Relaxed crystal structures

Y6UO12 (R-3), relaxed in r2SCAN+rVV10:
{"group": "R-3", "cell": {"a": 9.918, "c": 9.343}, "sites": [["Y", "18f", 0.038, 0.2514, 0.6419], ["U", "3a", 0, 0, 0], ["O", "18f", 0.0303, 0.2205, 0.3976], ["O", "18f", 0.0369, 0.1967, 0.8871]]}

Tm6WO12 (R-3), relaxed in r2SCAN+rVV10:
{"group": "R-3", "cell": {"a": 9.571, "c": 9.11}, "sites": [["Tm", "18f", 0.0406, 0.2544, 0.6425], ["W", "3a", 0, 0, 0], ["O", "18f", 0.0313, 0.2217, 0.3989], ["O", "18f", 0.0367, 0.1853, 0.8858]]}
